Relaxed point defects in KCuZrSe3 (Cmcm)

Each is one defect in a periodic cell, named by the atoms that it adds and removes. Nearby atoms may have rearranged, and its site needn't be the most stable one. Unless it was free, the lattice is the bulk crystal's, which may come from another functional.

K in place of one Se atom (Cu10K11Se29Zr10, charge +1), loosely relaxed in r2SCAN:
60
Lattice="0 0 10.2056 -9.7449 -7.3423 0 9.7449 -7.3423 0" pbc="T T T"
Zr -1.962 -7.124 0.007
Zr 1.962 -7.121 0.007
Zr -5.828 -7.397 0.062
Zr 5.826 -7.398 0.063
Se -3.75 -9.133 0.584
Se 3.751 -9.132 0.585
Se -1.965 -1.824 0.57
Se 1.966 -1.824 0.57
Cu -0.002 -7.744 2.008
Se 0 -13.712 2.563
Cu -3.857 -7.86 2.616
Cu 3.854 -7.856 2.615
Cu -7.79 -7.847 2.579
Cu 7.789 -7.846 2.579
Se -5.811 -6.419 2.586
Se 5.811 -6.418 2.587
Se -1.971 -6.3 2.593
Se 1.967 -6.299 2.592
K -3.928 -3.684 2.553
K 0 -3.7 2.59
K 3.928 -3.683 2.553
K -2.074 -11.134 2.811
K 2.075 -11.132 2.809
Se 0.001 -9.019 4.203
Se -3.863 -9.164 4.64
Se 3.863 -9.162 4.639
Se -1.957 -1.842 4.58
Se 1.958 -1.842 4.579
Zr -5.819 -7.381 5.15
Zr -1.932 -7.289 5.067
Zr 1.936 -7.286 5.067
Zr 0.001 -0.059 5.072
Zr 5.821 -7.382 5.15
Se -1.972 -12.935 5.658
Se 1.975 -12.934 5.657
Se -3.897 -5.552 5.702
Se 3.901 -5.55 5.701
Se 0 -5.523 5.677
K 0.002 -10.813 6.803
K -1.957 -3.609 7.623
K 1.96 -3.609 7.623
K -3.881 -10.967 7.669
K 3.884 -10.968 7.668
Se -5.836 -8.325 7.706
Se 5.839 -8.326 7.705
Cu -7.794 -6.858 7.696
Cu -3.869 -6.879 7.707
Cu 3.876 -6.875 7.708
Cu 7.798 -6.862 7.695
Cu 0.004 -6.822 7.713
Se 0.003 -0.983 7.672
Se -1.891 -8.333 7.755
Se 1.898 -8.331 7.755
Se 0.001 -5.369 9.634
Se -1.966 -12.895 9.699
Se 1.968 -12.894 9.701
Se -3.951 -5.479 9.68
Se 3.954 -5.477 9.681
K -0.002 -10.324 10.08
Zr -0.001 -0.03 10.183

K in place of one Se atom (Cu10K11Se29Zr10, charge +3), loosely relaxed in r2SCAN:
60
Lattice="0 0 10.2056 -9.7449 -7.3423 0 9.7449 -7.3423 0" pbc="T T T"
Zr -5.98 -7.41 0.022
Zr 5.984 -7.414 0.024
Zr 2.296 -6.991 0
K -0.005 -10.109 0.093
Se -3.763 -9.11 0.524
Se 3.766 -9.109 0.523
Se -1.931 -1.863 0.54
Se 1.933 -1.861 0.539
Se -0.001 -13.728 2.526
Se -5.855 -6.438 2.546
Se 5.854 -6.438 2.547
Se -2.043 -6.307 2.54
Se 2.042 -6.306 2.539
K -3.954 -3.675 2.55
K 0 -3.716 2.547
Cu -7.81 -7.883 2.553
Cu -3.909 -7.871 2.557
Cu 3.907 -7.87 2.555
Cu 7.809 -7.883 2.554
K 3.954 -3.674 2.55
K -2.079 -11.192 2.906
K 2.079 -11.192 2.903
Cu -0.001 -7.277 3.045
Se 0.001 -9.142 4.435
Se -3.891 -9.165 4.589
Se 3.892 -9.164 4.588
Se -1.953 -1.873 4.552
Se 1.953 -1.873 4.551
Zr 0 -0.078 5
Zr -5.868 -7.404 5.104
Zr 5.869 -7.404 5.106
Zr -1.998 -7.354 5.22
Zr 1.999 -7.353 5.22
Se -3.908 -5.557 5.622
Se 0.001 -5.555 5.591
Se 3.911 -5.556 5.623
Se -1.955 -12.961 5.655
Se 1.957 -12.96 5.653
K 0.002 -10.961 7.063
K -3.872 -10.941 7.492
K 3.875 -10.943 7.491
Cu -3.929 -6.832 7.635
Cu 0.002 -6.846 7.571
Cu 3.934 -6.832 7.635
K -1.926 -3.64 7.596
K 1.929 -3.641 7.596
Se 0.004 -1.003 7.642
Se -5.852 -8.329 7.674
Se 5.855 -8.331 7.673
Cu -7.803 -6.876 7.7
Cu 7.809 -6.882 7.698
Se -1.95 -8.295 7.787
Se 1.954 -8.296 7.786
Se -4.094 -5.379 9.591
Se 4.098 -5.379 9.591
Se -1.924 -12.846 9.654
Se 1.923 -12.844 9.658
Se 0.001 -5.711 9.744
Zr 0 -0.028 10.107
Zr -2.299 -6.985 10.204

K in place of one Zr atom (Cu10K11Se30Zr9, charge -3), loosely relaxed in r2SCAN:
60
Lattice="0 0 10.2056 -9.7449 -7.3423 0 9.7449 -7.3423 0" pbc="T T T"
Zr -1.964 -7.34 0
Zr 1.969 -7.344 0.001
Se -3.797 -9.146 0.541
Se 3.808 -9.149 0.541
Se 0.001 -9.149 0.562
Se -2.261 -1.94 0.651
Se 2.265 -1.939 0.652
K 0.002 -3.582 2.393
K -1.923 -11.106 2.467
K 1.927 -11.106 2.471
Cu -3.834 -7.811 2.536
Cu 3.84 -7.808 2.532
Cu -7.723 -7.816 2.586
Cu 0.001 -7.846 2.581
Cu 7.735 -7.829 2.596
Se -5.797 -6.352 2.563
Se 5.805 -6.356 2.566
Se -1.911 -6.329 2.561
Se 1.913 -6.328 2.562
K -3.963 -3.718 2.642
K 3.969 -3.72 2.643
Se -0.003 -13.683 2.706
Se -3.857 -9.146 4.54
Se 3.859 -9.143 4.538
Se 0.001 -9.178 4.57
Se -1.999 -1.839 4.567
Se 1.996 -1.83 4.554
Zr -5.88 -7.338 5.093
Zr -1.935 -7.341 5.103
Zr 1.932 -7.341 5.103
Zr 5.876 -7.339 5.1
Zr -0.009 -0.006 5.096
Se 1.995 -12.854 5.645
Se -1.996 -12.849 5.638
Se 0.002 -5.504 5.636
Se -3.856 -5.536 5.663
Se 3.859 -5.539 5.669
Se 0.002 -0.997 7.494
K -3.962 -10.963 7.563
K 3.969 -10.963 7.557
Se -1.911 -8.352 7.644
Se 1.915 -8.356 7.644
Se -5.795 -8.329 7.636
Se 5.806 -8.329 7.639
Cu -7.717 -6.862 7.62
Cu 7.732 -6.857 7.612
Cu 0.005 -6.837 7.623
Cu -3.833 -6.868 7.672
Cu 3.841 -6.877 7.675
K -1.92 -3.574 7.74
K 1.929 -3.574 7.744
K 0.001 -11.105 7.802
Se -2.26 -12.743 9.553
Se 2.267 -12.74 9.552
Se 0.004 -5.534 9.642
Se -3.798 -5.532 9.663
Se 3.806 -5.536 9.664
K -9.743 -7.342 10.204
Zr -5.895 -7.341 10.194
Zr 5.902 -7.341 10.201

Cu in place of one Se atom (Cu11K10Se29Zr10, charge +1), relaxed in r2SCAN:
60
Lattice="0 0 10.2056 -9.7449 -7.3423 0 9.7449 -7.3423 0" pbc="T T T"
Zr -5.835 -7.347 0.01
Zr -1.949 -7.328 0
Se -3.912 -9.15 0.546
Se -0.003 -9.146 0.534
Se 3.91 -9.147 0.546
Se 1.938 -1.814 0.549
Se -1.942 -1.805 0.56
Cu 0.042 -13.849 2.548
K 1.945 -10.987 2.549
Cu -7.694 -7.889 2.549
Se 1.956 -6.374 2.55
Se 5.888 -6.342 2.547
K -3.895 -3.723 2.547
K -1.946 -11.001 2.551
Cu -3.948 -7.82 2.55
Cu -0.005 -7.835 2.55
Cu 3.944 -7.816 2.553
Cu 7.749 -7.846 2.554
Se -1.963 -6.373 2.551
Se -5.887 -6.339 2.552
K -0.001 -3.7 2.552
K 3.895 -3.731 2.553
Se -1.947 -1.812 4.541
Se 3.911 -9.15 4.555
Se -3.915 -9.149 4.558
Se -0.002 -9.146 4.567
Se 1.942 -1.811 4.551
Zr -5.827 -7.348 5.1
Zr -1.942 -7.332 5.109
Zr 1.948 -7.331 5.107
Zr 5.833 -7.341 5.08
Zr -0.005 -0.058 5.205
Se -1.901 -12.876 5.599
Se 1.896 -12.883 5.591
Se -3.918 -5.523 5.639
Se -0.001 -5.523 5.644
Se 3.913 -5.52 5.643
K 0 -10.956 7.646
Se 5.89 -8.279 7.649
K 1.972 -3.674 7.648
K -3.891 -10.955 7.657
K 3.889 -10.96 7.658
Se -5.891 -8.276 7.651
Se -1.96 -8.305 7.656
Se 1.961 -8.304 7.655
Cu -7.865 -6.799 7.651
Cu -3.924 -6.84 7.651
Cu 0 -6.845 7.653
Cu 3.927 -6.841 7.655
Cu 7.859 -6.799 7.653
K -1.977 -3.675 7.653
Se -0.003 -1.027 7.654
Se -1.897 -12.877 9.705
Se 1.89 -12.883 9.712
Se -3.914 -5.522 9.665
Se -0.002 -5.523 9.662
Se 3.912 -5.522 9.666
Zr -0.01 -0.058 10.098
Zr 1.94 -7.331 10.204
Zr 5.831 -7.345 10.194

Cu in place of one Zr atom (Cu11K10Se30Zr9, charge -3), loosely relaxed in r2SCAN:
60
Lattice="0 0 10.2056 -9.7449 -7.3423 0 9.7449 -7.3423 0" pbc="T T T"
Zr -1.995 -7.341 0
Zr 2.002 -7.344 0.001
Se -3.868 -9.143 0.543
Se 0.004 -9.136 0.549
Se 3.876 -9.142 0.544
Se -2.022 -1.856 0.569
Se 2.026 -1.85 0.566
Se 0.003 -13.842 2.538
K -1.902 -11.13 2.464
K 1.91 -11.132 2.461
K -3.926 -3.688 2.52
K 3.93 -3.684 2.513
K 0.006 -3.59 2.463
Cu -7.705 -7.891 2.608
Cu 7.713 -7.887 2.609
Cu -3.831 -7.828 2.554
Cu 0.002 -7.844 2.573
Cu 3.835 -7.825 2.554
Se -5.816 -6.379 2.557
Se 5.821 -6.378 2.558
Se -1.922 -6.335 2.561
Se 1.926 -6.334 2.56
Se -3.868 -9.158 4.552
Se 0.002 -9.168 4.567
Se 3.874 -9.157 4.553
Se -1.981 -1.853 4.613
Se 1.985 -1.854 4.612
Zr -9.742 -7.339 5.096
Zr -5.873 -7.341 5.096
Zr -1.945 -7.341 5.103
Zr 1.948 -7.341 5.104
Zr 5.875 -7.34 5.099
Se -1.98 -12.83 5.592
Se 1.987 -12.828 5.591
Se 0.004 -5.514 5.641
Se -3.868 -5.525 5.652
Se 3.873 -5.526 5.654
Se 1.927 -8.351 7.646
Se -5.812 -8.303 7.644
Se -1.921 -8.346 7.645
Se 5.821 -8.305 7.645
Cu -7.701 -6.792 7.596
Cu 0.006 -6.84 7.634
Cu 7.713 -6.797 7.595
K 0.003 -11.093 7.741
K -3.925 -10.995 7.686
K 3.932 -10.997 7.69
Cu -3.828 -6.852 7.655
Cu 3.834 -6.858 7.654
K -1.901 -3.552 7.744
K 1.912 -3.548 7.747
Se 0.005 -0.843 7.656
Se -2.025 -12.825 9.633
Se 2.029 -12.83 9.635
Se -3.868 -5.538 9.664
Se 0.006 -5.547 9.657
Se 3.873 -5.541 9.663
Zr -6.026 -7.343 10.199
Zr 6.033 -7.34 10.201
Cu 9.688 -7.348 10.187

Cu in place of one Zr atom (Cu11K10Se30Zr9, charge -2, atomic moments summing to 0.8 μB), relaxed in r2SCAN:
60
Lattice="0 0 10.2056 -9.7449 -7.3423 0 9.7449 -7.3423 0" pbc="T T T"
Zr -6.001 -7.35 0
Zr -1.988 -7.341 0
Zr 1.992 -7.343 0
Se -3.893 -9.149 0.542
Se 0.002 -9.138 0.542
Se 3.901 -9.147 0.546
Se -1.889 -1.754 0.552
Se 1.904 -1.771 0.559
K -1.909 -11.105 2.499
K 1.915 -11.108 2.494
Cu -3.839 -7.824 2.549
Se -5.817 -6.369 2.549
K -3.891 -3.674 2.52
K 3.9 -3.675 2.514
K 0.004 -3.629 2.531
Se 0.005 -13.793 2.583
Cu -7.72 -7.863 2.615
Cu 7.727 -7.857 2.613
Cu 0.002 -7.841 2.563
Cu 3.842 -7.823 2.553
Se 5.822 -6.367 2.551
Se -1.925 -6.339 2.552
Se 1.93 -6.338 2.553
Se -3.873 -9.157 4.549
Se 0.004 -9.161 4.562
Se 3.879 -9.158 4.55
Se -1.984 -1.845 4.6
Se 1.99 -1.847 4.602
Zr -9.741 -7.34 5.096
Zr -5.862 -7.341 5.1
Zr -1.946 -7.341 5.103
Zr 1.954 -7.342 5.103
Zr 5.868 -7.341 5.101
Se -1.984 -12.836 5.603
Se 1.99 -12.837 5.602
Se 0.005 -5.521 5.644
Se -3.872 -5.525 5.655
Se 3.881 -5.526 5.657
Cu -7.719 -6.824 7.589
Cu 0.006 -6.843 7.642
Cu 7.722 -6.822 7.59
Se 0.002 -0.89 7.611
K 0.004 -11.053 7.672
K -3.895 -11.005 7.683
K 3.897 -11.011 7.693
Se -5.815 -8.314 7.653
Se -1.924 -8.342 7.653
Se 1.931 -8.347 7.653
Se 5.822 -8.316 7.655
Cu -3.837 -6.856 7.656
Cu 3.843 -6.861 7.655
K -1.909 -3.579 7.708
K 1.917 -3.573 7.713
Se -1.904 -12.911 9.644
Se 1.893 -12.924 9.646
Se -3.897 -5.535 9.664
Se 0.003 -5.546 9.663
Se 3.898 -5.535 9.66
Zr 5.998 -7.335 10.202
Cu 9.714 -7.338 10.185

Zr in place of one Se atom (Cu10K10Se29Zr11, charge +2), loosely relaxed in r2SCAN:
60
Lattice="0 0 10.2056 -9.7449 -7.3423 0 9.7449 -7.3423 0" pbc="T T T"
Zr -5.869 -7.34 0.049
Se -3.923 -9.097 0.548
Se 3.751 -9.184 0.642
Se -1.977 -1.765 0.572
Se 1.914 -1.678 0.558
Cu 0.096 -8.238 1.837
K -2.052 -11.072 2.53
Se -0.054 -13.675 2.583
Cu -3.911 -7.866 2.622
Cu -7.79 -7.757 2.597
Cu 7.789 -7.847 2.623
Se -1.831 -6.558 2.555
Se 1.862 -6.392 2.595
Se 5.773 -6.44 2.584
Se -5.803 -6.34 2.582
K -3.806 -3.773 2.556
K -0.014 -3.692 2.557
K 3.846 -3.706 2.552
Cu 3.822 -7.852 2.68
K 2.013 -11.226 3.011
Se -0.014 -9.151 4.307
Se -3.936 -9.215 4.617
Se 3.868 -9.218 4.648
Se -1.961 -1.849 4.61
Se 1.932 -1.803 4.567
Zr 1.893 -7.387 5
Zr -5.851 -7.376 5.077
Zr -1.967 -7.411 5.136
Zr 5.788 -7.391 5.086
Zr 9.695 -7.356 5.057
Se -2.059 -12.943 5.624
Se -3.818 -5.58 5.615
Se 1.956 -12.929 5.683
Se 3.809 -5.628 5.71
Se 0.001 -5.671 5.778
K -0.13 -10.98 6.992
K 4.014 -11.07 7.488
K -3.98 -10.941 7.577
K -1.903 -3.589 7.644
K 1.941 -3.55 7.637
Se -1.963 -8.423 7.746
Se 5.802 -8.337 7.715
Se -5.89 -8.169 7.708
Cu -3.818 -6.84 7.665
Cu 7.741 -6.821 7.706
Se -0.002 -0.866 7.704
Se 1.89 -8.465 7.838
Cu -0.046 -6.97 7.837
Cu 3.903 -6.86 7.767
Cu -7.84 -6.697 7.812
Se -2.005 -12.779 9.658
Se 1.864 -12.546 9.739
Se -3.892 -5.475 9.669
Se -0.042 -5.425 9.664
Se 4.021 -5.358 9.658
Zr 1.341 -9.801 10.055
Zr 5.769 -7.303 10.169
Zr 9.569 -7.295 10.204
Zr -2.022 -7.223 10.204
Zr 2.041 -6.994 10.203

Zr in place of one Se atom (Cu10K10Se29Zr11, charge +4), relaxed in r2SCAN:
60
Lattice="0 0 10.2056 -9.7449 -7.3423 0 9.7449 -7.3423 0" pbc="T T T"
Zr -0.086 -14.617 0.016
Zr -5.718 -7.473 0.104
Zr -1.924 -7.302 0.088
Zr 2.027 -6.772 0.092
Se -2.004 -1.758 0.541
Se 1.884 -1.695 0.526
Se -3.892 -9.192 0.629
Se 3.389 -9.108 0.617
Cu 0.138 -8.124 1.838
Se -1.899 -6.375 2.535
K -0.026 -3.594 2.545
Se -0.041 -13.697 2.58
K -2.046 -11.176 2.579
Cu -3.882 -7.895 2.639
Cu 7.774 -7.855 2.597
Cu -7.815 -7.794 2.563
Cu 3.756 -7.835 2.632
Se 5.75 -6.471 2.574
Se -5.786 -6.408 2.572
Se 1.862 -6.277 2.644
K -3.929 -3.681 2.555
K 3.885 -3.706 2.645
K 2.047 -11.261 2.872
Se 0.033 -9.112 4.138
Se 1.953 -1.835 4.55
Se 3.833 -9.194 4.62
Se -1.971 -1.859 4.593
Se -3.817 -9.232 4.655
Zr -1.896 -7.395 4.849
Zr -5.793 -7.406 5.11
Zr 1.962 -7.356 5.071
Zr 5.841 -7.388 5.125
Zr 0.002 -0.06 5.061
Se 2.047 -12.979 5.614
Se -2.039 -12.936 5.6
Se -3.792 -5.642 5.671
Se 3.831 -5.589 5.707
Se -0.081 -5.818 5.935
K 0.072 -11.003 6.619
K 3.995 -11.019 7.523
K 1.857 -3.564 7.523
K -3.921 -10.887 7.556
K -1.953 -3.574 7.602
Se 5.825 -8.316 7.73
Se -5.989 -8.248 7.741
Cu 7.718 -6.786 7.683
Cu -4.304 -6.665 7.698
Se -0.013 -0.827 7.7
Se 2.055 -8.335 7.81
Cu 3.965 -6.811 7.779
Cu -7.894 -6.634 7.787
Cu -0.04 -7.143 7.968
Se -1.319 -9.124 8.542
Se 1.571 -12.353 9.621
Se -0.116 -5.404 9.631
Se 3.99 -5.285 9.643
Se -2.064 -12.788 9.671
Se -3.866 -5.563 9.7
Zr 0.98 -9.745 9.791
Zr 5.919 -7.248 10.195

Zr in place of one Se atom (Cu10K10Se29Zr11, charge +3, atomic moments summing to 0.7 μB), relaxed in r2SCAN:
60
Lattice="0 0 10.2056 -9.7449 -7.3423 0 9.7449 -7.3423 0" pbc="T T T"
Zr -5.753 -7.418 0.099
Zr -1.924 -7.293 0.082
Zr 2.007 -6.888 0.068
Se -1.997 -1.739 0.534
Se 1.885 -1.683 0.531
Se -3.926 -9.156 0.628
Se 3.48 -9.142 0.625
Cu 0.103 -8.116 1.881
Se -1.902 -6.377 2.548
K -3.93 -3.658 2.52
K -0.022 -3.604 2.52
Se -0.043 -13.691 2.587
K -2.046 -11.151 2.552
Cu -3.903 -7.885 2.649
Cu 7.776 -7.852 2.598
Cu -7.817 -7.794 2.576
Cu 3.769 -7.843 2.643
Se 5.758 -6.458 2.575
Se -5.797 -6.392 2.591
Se 1.861 -6.302 2.639
K 3.872 -3.715 2.607
K 2.042 -11.235 2.849
Se 0.023 -9.127 4.182
Se 3.85 -9.202 4.623
Se -1.967 -1.862 4.589
Se 1.953 -1.842 4.554
Se -3.824 -9.234 4.655
Zr -1.894 -7.396 4.861
Zr -5.793 -7.407 5.121
Zr 1.974 -7.358 5.063
Zr 5.833 -7.382 5.113
Zr -0.003 -0.061 5.058
Se 2.046 -12.977 5.609
Se -2.031 -12.937 5.603
Se -3.796 -5.641 5.684
Se 3.84 -5.568 5.681
Se -0.076 -5.813 5.926
K 0.08 -11.026 6.678
K 3.987 -11.015 7.546
K -3.933 -10.911 7.573
K -1.946 -3.575 7.615
K 1.876 -3.589 7.562
Se -5.98 -8.259 7.74
Se 5.822 -8.313 7.715
Cu 7.723 -6.791 7.687
Cu -4.307 -6.663 7.709
Se -0.007 -0.839 7.695
Se 2.075 -8.355 7.754
Cu 3.976 -6.771 7.752
Cu -7.888 -6.637 7.784
Cu -0.024 -7.156 7.962
Se -1.374 -9.099 8.51
Se -0.111 -5.419 9.635
Se -2.066 -12.79 9.673
Se 1.659 -12.408 9.655
Se -3.87 -5.539 9.7
Se 3.989 -5.317 9.658
Zr 0.942 -9.674 9.78
Zr -0.076 -14.581 10.203
Zr 5.866 -7.258 10.184

Zr in place of one K atom (Cu10K9Se30Zr11, charge +3), loosely relaxed in r2SCAN:
60
Lattice="0 0 10.2056 -9.7449 -7.3423 0 9.7449 -7.3423 0" pbc="T T T"
Zr -1.878 -7.418 0.043
Zr 1.882 -7.417 0.05
Se 0.001 -9.276 0.522
Se -3.937 -9.212 0.535
Se 3.939 -9.209 0.537
Se -1.848 -1.835 0.587
Se 1.844 -1.839 0.585
Se -0.001 -13.946 2.539
K -1.98 -11.095 2.548
K 1.982 -11.097 2.545
Cu -0.004 -7.955 2.524
Cu -3.844 -7.889 2.539
Cu 3.842 -7.884 2.542
Cu -7.42 -7.83 2.541
Cu 7.428 -7.808 2.543
Se -5.703 -6.319 2.542
Se 5.699 -6.313 2.54
K -3.753 -3.761 2.544
K 3.751 -3.759 2.545
Zr -0.002 -1.9 2.54
Se -1.885 -6.436 2.551
Se 1.88 -6.435 2.551
Se 0.002 -9.264 4.546
Se -1.85 -1.833 4.496
Se 1.841 -1.838 4.495
Se -3.938 -9.21 4.551
Se 3.937 -9.208 4.55
Zr -1.88 -7.434 5.107
Zr 1.881 -7.43 5.115
Zr -5.686 -7.332 5.123
Zr 5.682 -7.326 5.112
Zr -0.001 -14.503 5.318
Se -1.982 -12.869 5.627
Se 1.985 -12.872 5.626
Se -3.856 -5.559 5.636
Se 0 -5.598 5.625
Se 3.856 -5.557 5.634
K -3.925 -10.972 7.644
K 3.93 -10.973 7.647
K 0.003 -10.928 7.626
Se -5.871 -8.323 7.648
Se 5.878 -8.316 7.645
Cu -3.926 -6.878 7.64
Cu 0.003 -6.927 7.625
Cu 3.93 -6.875 7.638
Cu -7.836 -6.846 7.636
Cu 7.844 -6.836 7.642
K -1.941 -3.749 7.65
K 1.94 -3.749 7.648
Se 0 -1.04 7.641
Se -1.966 -8.366 7.653
Se 1.972 -8.365 7.653
Se 0.001 -5.609 9.646
Se -1.98 -12.87 9.658
Se 1.985 -12.876 9.654
Se -3.856 -5.563 9.653
Se 3.858 -5.56 9.652
Zr 0.002 -14.505 9.963
Zr -5.676 -7.324 10.185
Zr 5.682 -7.323 10.175

Zr in place of one K atom (Cu10K9Se30Zr11, charge +2, atomic moments summing to 0.7 μB), loosely relaxed in r2SCAN:
60
Lattice="0 0 10.2056 -9.7449 -7.3423 0 9.7449 -7.3423 0" pbc="T T T"
Zr -1.888 -7.406 0.055
Zr 1.888 -7.407 0.056
Se 0 -9.263 0.526
Se -3.93 -9.204 0.543
Se 3.931 -9.204 0.543
Se -1.858 -1.837 0.605
Se 1.86 -1.838 0.607
Se -0.001 -13.895 2.49
Cu -3.83 -7.861 2.533
Cu -0.001 -7.949 2.53
Cu 3.827 -7.859 2.533
Se -5.708 -6.307 2.54
Se 5.708 -6.308 2.539
K -3.78 -3.761 2.538
K 3.781 -3.761 2.539
K -1.973 -11.093 2.578
K 1.972 -11.094 2.576
Cu -7.42 -7.819 2.562
Cu 7.419 -7.82 2.559
Se -1.877 -6.413 2.554
Se 1.875 -6.413 2.553
Zr 0 -1.869 2.641
Se -3.924 -9.182 4.548
Se 3.923 -9.181 4.546
Se -1.954 -1.864 4.515
Se 1.953 -1.865 4.516
Se 0 -9.238 4.56
Zr 0.001 -14.604 5.135
Zr -1.901 -7.413 5.12
Zr 1.901 -7.413 5.12
Zr -5.73 -7.314 5.13
Zr 5.73 -7.312 5.126
Se -1.973 -12.882 5.629
Se 1.974 -12.882 5.629
Se -3.864 -5.553 5.647
Se 0.001 -5.581 5.628
Se 3.865 -5.551 5.646
K -3.907 -10.976 7.629
K 0.002 -10.969 7.603
K 3.91 -10.979 7.63
Se 5.856 -8.342 7.65
Cu -7.824 -6.882 7.618
Cu -3.911 -6.887 7.644
Cu 0.006 -6.892 7.635
Cu 3.917 -6.883 7.642
Cu 7.827 -6.883 7.618
Se 0.002 -1.049 7.6
Se -1.948 -8.358 7.66
Se 1.957 -8.359 7.66
Se -5.853 -8.343 7.652
K -1.939 -3.738 7.659
K 1.939 -3.739 7.659
Se -1.977 -12.897 9.63
Se 1.98 -12.897 9.63
Se -3.866 -5.564 9.653
Se 0.001 -5.595 9.663
Se 3.868 -5.563 9.653
Zr 0.001 -14.564 9.938
Zr -5.708 -7.331 10.182
Zr 5.709 -7.33 10.177

Zr in place of one Cu atom (Cu9K10Se30Zr11, charge +3), loosely relaxed in r2SCAN:
60
Lattice="0 0 10.2056 -9.7449 -7.3423 0 9.7449 -7.3423 0" pbc="T T T"
Zr -5.952 -7.399 0.008
Zr 5.952 -7.399 0.005
Se -3.885 -9.162 0.516
Se 3.886 -9.164 0.518
Se -1.935 -1.854 0.536
Se 1.936 -1.852 0.536
Se 0 -9.119 0.583
Se -0.001 -13.75 2.549
K -1.968 -11.144 2.549
K 1.967 -11.145 2.549
Cu -7.798 -7.873 2.549
Cu -3.993 -7.906 2.55
Cu 7.797 -7.873 2.549
Se -5.87 -6.405 2.547
Se 5.87 -6.406 2.548
Se -2.141 -6.278 2.547
Se 2.149 -6.275 2.548
K -3.97 -3.633 2.546
K 0.002 -3.611 2.547
K 3.974 -3.632 2.547
Cu 3.991 -7.909 2.554
Zr 0.003 -7.557 2.556
Se 0.002 -9.129 4.522
Se -3.885 -9.167 4.581
Se 3.888 -9.17 4.584
Se -1.934 -1.853 4.562
Se 1.938 -1.853 4.562
Zr 0.004 -14.68 5.118
Zr -5.948 -7.397 5.085
Zr 5.953 -7.397 5.084
Zr -2.155 -7.283 5.263
Zr 2.162 -7.284 5.258
Se -1.945 -12.873 5.638
Se 1.95 -12.872 5.638
Se 0.003 -5.618 5.568
Se -3.956 -5.497 5.655
Se 3.96 -5.498 5.655
Cu 0.005 -6.856 7.65
K -1.913 -3.614 7.645
K 1.917 -3.615 7.646
K -3.896 -10.974 7.651
K 0.003 -11.042 7.653
K 3.901 -10.976 7.653
Se -1.97 -8.351 7.655
Se 1.977 -8.353 7.65
Se -5.857 -8.312 7.652
Se 5.86 -8.315 7.65
Cu -7.797 -6.844 7.65
Cu -3.902 -6.828 7.653
Cu 3.907 -6.83 7.652
Cu 7.799 -6.844 7.651
Se 0.001 -0.968 7.653
Se -3.955 -5.498 9.65
Se 3.958 -5.498 9.648
Se -1.946 -12.874 9.664
Se 1.949 -12.874 9.665
Se 0 -5.611 9.725
Zr -2.152 -7.282 10.046
Zr 2.153 -7.281 10.043
Zr 0 -14.678 10.196
